Relaxed surfaces of CdZn4O5 (P3m1)

Miller indices refer to the conventional cell with roughly a = 3.3 Å, c = 26.7 Å. A slab's termination, or an adsorbate's site, needn't be the most stable one. Unless it was free, the lattice is the bulk crystal's, which may come from another functional.

A (10-10) slab (8 Cd, 40 O and 32 Zn atoms), relaxed in r2SCAN with the first 40 atoms held:
80
Lattice="3.284 0 0 0 26.9841 0 0 0 23.86" pbc="T T F"
O 1.642 3.53 10.034
Cd 1.642 5.737 10.034
O 1.642 9.286 10.034
Zn 1.642 11.252 10.034
O 1.642 14.444 10.034
Zn 1.642 16.411 10.034
O 1.642 19.601 10.034
Zn 1.642 21.568 10.034
O 1.642 24.757 10.034
Cd 1.642 26.966 10.034
O 0 0.974 10.982
Zn 0 2.919 10.982
O 0 6.73 10.982
Zn 0 8.675 10.982
O 0 11.865 10.982
Zn 0 13.832 10.982
O 0 17.023 10.982
Zn 0 18.989 10.982
O 0 22.178 10.982
Zn 0 24.146 10.982
O 0 3.53 12.878
Cd 0 5.737 12.878
O 0 9.286 12.878
Zn 0 11.252 12.878
O 0 14.444 12.878
Zn 0 16.411 12.878
O 0 19.601 12.878
Zn 0 21.568 12.878
O 0 24.757 12.878
Cd 0 26.966 12.878
O 1.642 0.974 13.826
Zn 1.642 2.919 13.826
O 1.642 6.73 13.826
Zn 1.642 8.675 13.826
O 1.642 11.865 13.826
Zn 1.642 13.832 13.826
O 1.642 17.023 13.826
Zn 1.642 18.989 13.826
O 1.642 22.178 13.826
Zn 1.642 24.146 13.826
Cd 0 26.886 7.124
O 0 3.449 7.246
Cd 0 5.52 7.166
O 0 24.808 7.241
O 0 9.193 7.31
O 0 14.43 7.285
O 0 19.646 7.286
Zn 0 11.009 7.582
Zn 0 16.248 7.557
Zn 0 21.468 7.555
O 1.642 0.913 8.003
O 1.642 6.597 7.971
Zn 1.642 2.885 8.09
Zn 1.642 8.559 8.092
O 1.642 11.854 8.124
Zn 1.642 13.824 8.072
O 1.642 17.061 8.134
Zn 1.642 19.033 8.066
O 1.642 22.267 8.15
Zn 1.642 24.253 8.065
O 1.642 3.636 15.705
O 1.642 9.252 15.737
O 1.642 14.453 15.732
O 1.642 19.657 15.729
O 1.642 24.938 15.693
Zn 1.642 11.224 15.775
Zn 1.642 16.42 15.787
Zn 1.642 21.626 15.794
Cd 1.642 5.867 15.933
Cd 1.642 0.18 15.955
Zn 0 2.828 16.345
Zn 0 13.636 16.31
Zn 0 18.839 16.308
Zn 0 24.093 16.256
Zn 0 8.474 16.392
O 0 22.277 16.544
O 0 11.817 16.573
O 0 17.022 16.575
O 0 1.09 16.944
O 0 6.727 16.968

A (11-20) slab (14 Cd, 70 O and 56 Zn atoms), relaxed in r2SCAN:
140
Lattice="5.688 0 0 0 26.9841 0 0 0 24.2319" pbc="T T F"
O 1.989 1.081 6.713
O 2.058 6.73 6.723
Cd 0.176 0.033 6.877
Cd 0.18 5.787 6.873
O 0.017 3.716 7.229
O 0.051 9.224 7.286
O 1.939 11.843 7.329
O 5.68 14.445 7.343
O 1.904 17.066 7.345
O 5.656 19.674 7.335
O 1.864 22.311 7.331
O 5.627 24.969 7.268
Zn 1.636 2.787 7.385
Zn 1.761 8.439 7.418
Zn 0.257 11.046 7.561
Zn 1.681 13.665 7.574
Zn 0.22 16.274 7.58
Zn 1.655 18.892 7.577
Zn 0.189 21.5 7.568
Zn 1.584 24.128 7.568
Cd 2.863 0.147 8.475
O 4.837 1.027 8.514
Cd 2.848 5.718 8.477
O 4.816 6.608 8.579
Zn 4.704 2.976 8.724
O 2.803 3.53 8.777
Zn 4.735 8.543 8.804
Zn 4.653 24.313 8.825
O 2.86 9.174 8.853
Zn 2.91 11.15 8.86
O 4.766 11.802 8.918
Zn 4.701 13.776 8.88
O 2.848 14.432 8.933
Zn 2.885 16.406 8.885
O 4.74 17.055 8.93
Zn 4.676 19.027 8.883
O 2.823 19.688 8.918
Zn 2.865 21.663 8.867
O 4.717 22.329 8.895
O 2.788 24.947 8.86
Cd 5.649 0.12 10.316
O 1.968 0.963 10.298
Cd 5.671 5.673 10.336
O 1.973 6.562 10.314
O 5.65 3.47 10.447
Zn 1.879 2.913 10.456
Zn 1.9 8.511 10.487
O 0.01 9.145 10.484
Zn 0.037 11.122 10.535
O 1.913 11.774 10.509
Zn 1.881 13.755 10.545
O 0.011 14.415 10.518
Zn 0.021 16.395 10.549
O 1.888 17.058 10.517
Zn 1.854 19.039 10.544
O 5.671 19.695 10.508
Zn 5.683 21.68 10.529
O 1.875 22.312 10.499
Zn 1.85 24.297 10.514
O 5.646 24.893 10.475
Cd 2.783 0.13 12.116
O 4.796 0.944 12.116
Zn 4.732 2.899 12.116
O 2.813 3.48 12.116
Cd 2.809 5.7 12.116
O 4.809 6.554 12.116
Zn 4.757 8.506 12.116
O 2.856 9.129 12.116
Zn 2.867 11.113 12.116
O 4.74 11.776 12.116
Zn 4.734 13.759 12.116
O 2.866 14.423 12.116
Zn 2.853 16.406 12.116
O 4.721 17.066 12.116
Zn 4.713 19.052 12.116
O 2.839 19.699 12.116
Zn 2.828 21.685 12.116
O 4.707 22.315 12.116
Zn 4.711 24.304 12.116
O 2.817 24.899 12.116
Zn 1.9 8.511 13.745
O 0.01 9.145 13.748
Zn 0.037 11.122 13.696
O 1.913 11.774 13.723
Zn 1.881 13.755 13.687
O 0.011 14.415 13.714
Zn 0.021 16.395 13.683
O 1.888 17.058 13.715
Zn 1.854 19.039 13.688
O 5.671 19.695 13.724
Zn 5.683 21.68 13.703
O 1.875 22.312 13.733
Zn 1.85 24.297 13.718
Zn 1.879 2.913 13.776
O 5.65 3.47 13.785
O 5.646 24.893 13.757
Cd 5.649 0.12 13.916
O 1.968 0.963 13.934
Cd 5.671 5.673 13.896
O 1.973 6.562 13.918
O 4.766 11.802 15.314
O 2.848 14.432 15.299
Zn 2.885 16.406 15.347
O 4.74 17.055 15.302
Zn 4.676 19.027 15.349
O 2.823 19.688 15.313
O 4.717 22.329 15.337
Zn 4.735 8.543 15.428
O 2.86 9.174 15.378
Zn 2.91 11.15 15.372
Zn 4.701 13.776 15.352
Zn 2.865 21.663 15.365
Zn 4.653 24.313 15.407
O 2.788 24.947 15.372
Zn 4.704 2.976 15.508
O 2.803 3.53 15.455
O 4.837 1.027 15.718
O 4.816 6.608 15.653
Cd 2.863 0.147 15.757
Cd 2.848 5.718 15.755
Zn 0.257 11.046 16.671
Zn 1.681 13.665 16.658
Zn 0.22 16.274 16.651
Zn 1.655 18.892 16.655
Zn 0.189 21.5 16.663
Zn 1.584 24.128 16.664
Zn 1.636 2.787 16.847
Zn 1.761 8.439 16.814
O 0.051 9.224 16.946
O 1.939 11.843 16.903
O 5.68 14.445 16.888
O 1.904 17.066 16.887
O 5.656 19.674 16.897
O 1.864 22.311 16.901
O 0.017 3.716 17.003
O 5.627 24.969 16.964
Cd 0.176 0.033 17.355
Cd 0.18 5.787 17.359
O 1.989 1.081 17.519
O 2.058 6.73 17.509

A (21-30) slab (20 Cd, 100 O and 80 Zn atoms), relaxed in r2SCAN with the first 80 atoms held:
200
Lattice="8.6886 0 0 0 26.9841 0 0 0 24.4127" pbc="T T F"
O 8.068 3.53 10.415
Cd 8.068 5.737 10.415
O 8.068 9.286 10.415
Zn 8.068 11.252 10.415
O 8.068 14.444 10.415
Zn 8.068 16.411 10.415
O 8.068 19.601 10.415
Zn 8.068 21.568 10.415
O 8.068 24.757 10.415
Cd 8.068 26.966 10.415
O 1.241 0.974 10.773
Zn 1.241 2.919 10.773
O 1.241 6.73 10.773
Zn 1.241 8.675 10.773
O 1.241 11.865 10.773
Zn 1.241 13.832 10.773
O 1.241 17.023 10.773
Zn 1.241 18.989 10.773
O 1.241 22.178 10.773
Zn 1.241 24.146 10.773
O 4.965 3.53 11.49
Cd 4.965 5.737 11.49
O 4.965 9.286 11.49
Zn 4.965 11.252 11.49
O 4.965 14.444 11.49
Zn 4.965 16.411 11.49
O 4.965 19.601 11.49
Zn 4.965 21.568 11.49
O 4.965 24.757 11.49
Cd 4.965 26.966 11.49
O 6.827 0.974 11.848
Zn 6.827 2.919 11.848
O 6.827 6.73 11.848
Zn 6.827 8.675 11.848
O 6.827 11.865 11.848
Zn 6.827 13.832 11.848
O 6.827 17.023 11.848
Zn 6.827 18.989 11.848
O 6.827 22.178 11.848
Zn 6.827 24.146 11.848
O 1.862 3.53 12.565
Cd 1.862 5.737 12.565
O 1.862 9.286 12.565
Zn 1.862 11.252 12.565
O 1.862 14.444 12.565
Zn 1.862 16.411 12.565
O 1.862 19.601 12.565
Zn 1.862 21.568 12.565
O 1.862 24.757 12.565
Cd 1.862 26.966 12.565
O 3.724 0.974 12.923
Zn 3.724 2.919 12.923
O 3.724 6.73 12.923
Zn 3.724 8.675 12.923
O 3.724 11.865 12.923
Zn 3.724 13.832 12.923
O 3.724 17.023 12.923
Zn 3.724 18.989 12.923
O 3.724 22.178 12.923
Zn 3.724 24.146 12.923
O 7.447 3.53 13.64
Cd 7.447 5.737 13.64
O 7.447 9.286 13.64
Zn 7.447 11.252 13.64
O 7.447 14.444 13.64
Zn 7.447 16.411 13.64
O 7.447 19.601 13.64
Zn 7.447 21.568 13.64
O 7.447 24.757 13.64
Cd 7.447 26.966 13.64
O 0.621 0.974 13.998
Zn 0.621 2.919 13.998
O 0.621 6.73 13.998
Zn 0.621 8.675 13.998
O 0.621 11.865 13.998
Zn 0.621 13.832 13.998
O 0.621 17.023 13.998
Zn 0.621 18.989 13.998
O 0.621 22.178 13.998
Zn 0.621 24.146 13.998
Cd 0.263 0.042 7.039
Cd 0.278 5.666 7.057
O 2.105 1.032 7.236
O 0.058 3.589 7.262
O 2.118 6.663 7.251
O 0.063 9.18 7.301
O 0.004 14.45 7.276
O 8.682 19.681 7.28
O 8.679 24.957 7.27
Zn 0.193 16.27 7.54
Zn 0.197 11.005 7.568
O 1.878 17.071 7.643
Zn 0.173 21.503 7.554
O 1.875 11.832 7.653
O 1.86 22.306 7.663
Zn 1.66 2.767 7.781
Zn 1.709 8.408 7.783
Zn 1.601 13.655 7.841
Zn 1.597 18.895 7.836
Zn 1.547 24.126 7.868
Cd 5.639 0.047 8.164
Cd 5.629 5.616 8.169
O 5.609 3.526 8.304
O 5.581 14.442 8.344
O 5.562 24.932 8.33
O 7.549 0.957 8.42
O 7.521 6.578 8.397
O 5.628 9.203 8.359
O 5.58 19.679 8.354
Zn 7.427 2.942 8.552
Zn 7.419 8.541 8.572
Zn 5.711 11.028 8.62
O 7.451 11.849 8.601
Zn 7.377 13.821 8.556
Zn 5.698 16.266 8.603
O 7.445 17.062 8.613
Zn 7.368 19.034 8.557
Zn 5.703 21.508 8.614
O 7.444 22.311 8.628
Zn 7.357 24.315 8.551
Cd 2.482 0.11 9.175
Cd 2.467 5.762 9.209
Zn 2.526 16.409 9.35
Zn 2.537 21.614 9.346
O 2.502 3.547 9.356
O 2.528 9.214 9.358
Zn 2.529 11.186 9.363
O 2.505 14.446 9.376
O 2.502 19.648 9.384
O 2.477 24.888 9.398
O 4.4 0.972 9.625
O 4.404 6.627 9.588
Zn 4.391 2.929 9.667
Zn 4.391 8.573 9.694
O 4.357 11.848 9.707
Zn 4.357 13.815 9.679
O 4.352 17.053 9.719
Zn 4.356 19.019 9.672
O 4.349 22.28 9.731
Zn 4.353 24.267 9.652
O 4.306 3.573 14.707
O 4.336 9.237 14.718
Zn 4.332 11.206 14.726
O 4.335 14.457 14.697
Zn 4.332 16.42 14.736
O 4.338 19.656 14.692
Zn 4.34 21.625 14.744
O 4.31 24.903 14.67
Cd 4.277 5.786 14.847
Cd 4.294 0.132 14.876
O 6.177 11.854 15.033
O 6.187 17.047 15.035
O 6.185 22.283 15.02
Zn 6.172 2.955 15.083
Zn 6.189 8.585 15.053
Zn 6.163 13.815 15.058
Zn 6.161 19.01 15.066
Zn 6.138 24.266 15.076
O 6.254 0.997 15.183
O 6.229 6.646 15.196
O 1.222 3.61 15.807
O 1.247 9.218 15.828
Zn 1.309 11.202 15.847
Zn 2.99 13.656 15.807
O 1.246 14.46 15.802
Zn 2.989 18.879 15.811
O 1.241 19.669 15.8
Zn 2.945 24.113 15.771
O 1.227 24.967 15.76
Zn 2.977 2.795 15.862
Zn 3.024 8.444 15.877
Zn 1.315 16.431 15.855
Zn 1.31 21.642 15.861
O 3.1 22.292 16.048
Cd 1.239 0.213 16.071
Cd 1.239 5.859 16.05
O 3.104 11.83 16.06
O 3.111 17.054 16.07
O 3.177 1.046 16.445
O 3.178 6.683 16.44
Zn 7.079 11.064 16.566
Zn 7.085 16.278 16.58
Zn 7.091 21.523 16.565
O 6.79 25.001 16.75
O 6.801 3.678 16.771
O 6.828 9.241 16.769
O 6.813 14.454 16.771
O 6.817 19.698 16.761
Zn 8.458 24.174 16.81
Zn 8.468 2.847 16.92
Zn 8.503 13.658 16.872
Zn 8.493 18.881 16.876
Zn 8.519 8.448 16.959
Cd 6.874 0.106 17.056
Cd 6.862 5.763 17.067
O 0.001 11.838 17.131
O 0 17.063 17.138
O 8.679 22.355 17.094
O 8.645 1.108 17.561
O 8.663 6.706 17.588

A (10-11) slab (8 Cd, 40 O and 32 Zn atoms), relaxed in r2SCAN with the first 32 atoms held:
80
Lattice="3.284 0 0 1.642 27.1335 0 0 0 26.3405" pbc="T T F"
O 1.642 8.937 10.994
O 3.284 0.571 11.065
Zn 1.642 10.892 11.2
Zn 3.284 2.505 11.269
O 1.642 14.066 11.534
O 3.284 6.296 11.668
Zn 1.642 16.022 11.74
Zn 3.284 8.23 11.872
O 1.642 19.195 12.075
O 3.284 11.402 12.207
Zn 1.642 21.151 12.281
Zn 3.284 13.358 12.413
O 1.642 24.322 12.615
O 3.284 16.531 12.747
Cd 1.642 26.519 12.847
Zn 3.284 18.487 12.953
O 3.284 2.914 13.219
O 3.284 21.659 13.288
Cd 3.284 5.11 13.45
Zn 3.284 23.615 13.494
O 3.284 8.639 13.822
O 1.642 0.273 13.893
Zn 3.284 10.594 14.028
Zn 1.642 2.207 14.097
O 3.284 13.768 14.363
O 1.642 5.998 14.497
Zn 3.284 15.724 14.569
Zn 1.642 7.932 14.701
O 3.284 18.897 14.903
O 1.642 11.104 15.035
Zn 3.284 20.853 15.109
Zn 1.642 13.06 15.241
Cd 3.284 1.261 6.627
O 3.284 3.41 7.548
Cd 3.284 5.523 7.639
O 1.642 0.941 7.966
O 3.284 9.146 8.263
O 1.642 6.499 8.545
Zn 1.642 2.845 8.556
Zn 3.284 10.935 8.729
O 3.284 14.343 8.797
Zn 1.642 8.456 8.977
Zn 3.284 16.132 9.26
O 1.642 11.694 9.363
O 3.284 19.545 9.354
Zn 1.642 13.676 9.526
Zn 3.284 21.339 9.825
Cd 3.284 26.871 9.83
O 1.642 16.871 9.916
O 3.284 24.759 9.926
Zn 1.642 18.857 10.062
O 1.642 3.31 10.424
Cd 1.642 5.517 10.544
O 1.642 22.072 10.48
Zn 1.642 24.091 10.629
O 3.284 24.127 15.386
O 1.642 16.239 15.53
Zn 1.642 18.197 15.696
Cd 3.284 26.254 15.941
O 1.642 2.773 16.029
O 1.642 21.413 16.016
Zn 1.642 23.389 16.202
Zn 3.284 1.853 16.518
Cd 1.642 4.93 16.517
O 1.642 8.343 16.657
O 3.284 0.078 16.901
Zn 1.642 10.304 16.916
Zn 3.284 7.51 17.23
O 1.642 13.523 17.196
Zn 1.642 15.494 17.441
O 3.284 5.715 17.616
Zn 3.284 12.662 17.694
O 1.642 18.725 17.661
O 3.284 10.818 17.761
Zn 1.642 20.708 17.94
O 1.642 23.868 18.103
Zn 3.284 17.881 18.167
O 3.284 16.032 18.26
Zn 3.284 23.133 18.604
O 3.284 21.248 18.742

A (11-21) slab (14 Cd, 70 O and 56 Zn atoms), relaxed in r2SCAN with the first 52 atoms held:
140
Lattice="5.688 0 0 2.844 27.034 0 0 0 25.7186" pbc="T T F"
Zn 5.688 11.032 10.803
O 1.896 11.644 10.84
Zn 1.896 13.607 10.96
O 5.688 14.218 10.997
Zn 5.688 16.181 11.116
O 1.896 16.792 11.153
Zn 7.584 18.755 11.273
O 5.688 19.365 11.31
Zn 5.688 21.329 11.429
O 7.584 21.938 11.467
Zn 7.584 23.902 11.586
O 5.688 24.511 11.623
O 4.74 0.673 11.818
Cd 5.688 26.717 11.757
Zn 4.74 2.614 11.936
O 2.844 3.224 11.973
Cd 2.844 5.428 12.107
O 4.74 6.419 12.167
Zn 4.74 8.36 12.285
O 2.844 8.97 12.322
Zn 2.844 10.932 12.442
O 4.74 11.544 12.479
Zn 4.74 13.507 12.599
O 2.844 14.118 12.636
Zn 2.844 16.081 12.755
O 4.74 16.692 12.792
Zn 4.74 18.655 12.912
O 2.844 19.266 12.949
Zn 2.844 21.229 13.068
O 4.74 21.838 13.105
Zn 4.74 23.802 13.225
O 2.844 24.412 13.262
Cd 2.844 26.617 13.396
O 1.896 0.573 13.456
Zn 1.896 2.514 13.575
O 5.688 3.124 13.612
Cd 5.688 5.328 13.746
O 1.896 6.319 13.806
Zn 1.896 8.26 13.924
O 5.688 8.87 13.961
Zn 5.688 10.832 14.081
O 1.896 11.444 14.118
Zn 1.896 13.407 14.237
O 5.688 14.018 14.275
Zn 5.688 15.981 14.394
O 1.896 16.592 14.431
Zn 7.584 18.555 14.551
O 5.688 19.166 14.588
Zn 5.688 21.129 14.707
O 7.584 21.739 14.744
Zn 7.584 23.702 14.864
O 5.688 24.312 14.901
O 2.061 6.874 6.725
Cd 5.638 6.867 6.762
O 5.807 9.051 7.509
O 1.903 11.723 7.64
Zn 2.008 8.493 7.693
Zn 5.907 10.915 7.843
O 5.7 14.384 7.788
Zn 1.679 13.553 7.975
O 1.911 17.007 7.957
Zn 5.92 16.201 8.138
O 5.678 19.622 8.124
O 4.849 0.961 8.196
Zn 7.361 18.82 8.304
O 7.579 22.259 8.303
Cd 5.839 26.996 8.307
Cd 2.682 5.563 8.403
O 5.651 24.899 8.432
Zn 5.906 21.435 8.476
O 4.676 6.523 8.591
Zn 7.306 24.066 8.667
O 2.867 3.509 8.777
Zn 4.525 2.656 8.912
Zn 4.763 8.419 9.145
O 2.942 9.147 9.161
Zn 2.888 11.117 9.214
O 4.763 11.697 9.181
Zn 4.725 13.69 9.313
O 2.851 14.281 9.352
Zn 2.875 16.268 9.471
O 4.739 16.889 9.523
Zn 4.706 18.868 9.627
O 2.848 19.502 9.694
Zn 2.886 21.481 9.781
O 4.736 22.132 9.862
Zn 4.682 24.129 9.934
O 1.987 0.782 10.035
O 2.818 24.76 10.032
Cd 8.524 26.996 9.951
Zn 1.901 2.735 10.285
O 5.687 3.347 10.316
O 1.915 6.434 10.307
Cd 5.613 5.547 10.363
Zn 1.909 8.321 10.744
O 5.738 9.048 10.693
O 2.979 2.999 15.116
O 4.858 0.379 15.225
Zn 4.85 2.363 15.227
Cd 5.704 26.594 15.157
O 4.628 6.036 15.515
Zn 4.629 7.972 15.55
Cd 2.646 5.138 15.628
O 2.758 8.664 15.645
O 4.705 11.336 15.716
Zn 2.868 10.629 15.75
Zn 4.684 13.287 15.887
O 2.832 13.945 15.891
O 4.741 16.533 16.044
Zn 2.882 15.901 16.054
Zn 4.702 18.494 16.211
O 2.843 19.125 16.2
Zn 2.896 21.091 16.366
O 4.741 21.754 16.352
Zn 4.692 23.748 16.537
O 2.845 24.42 16.503
O 0.31 2.74 16.81
Zn 2.222 2.498 16.926
Zn 1.513 7.686 16.855
Zn 5.897 10.432 17.001
Cd 3.075 26.667 16.971
O 2.233 0.467 17.057
O 5.583 8.627 17.102
Zn 1.649 13.074 17.179
Cd 5.296 4.859 17.305
O 1.498 5.886 17.268
O 1.869 11.245 17.29
Zn 5.913 15.688 17.357
O 5.658 13.857 17.462
Zn 7.353 18.302 17.517
O 1.906 16.465 17.632
Zn 5.911 20.92 17.662
O 5.672 19.079 17.785
Zn 7.351 23.538 17.756
O 7.595 21.697 17.918
O 3.577 3.501 17.955
O 5.68 24.307 18.121
Zn 4.721 2.076 18.225
Cd 6.073 26.318 18.575
O 5.011 0.357 18.84
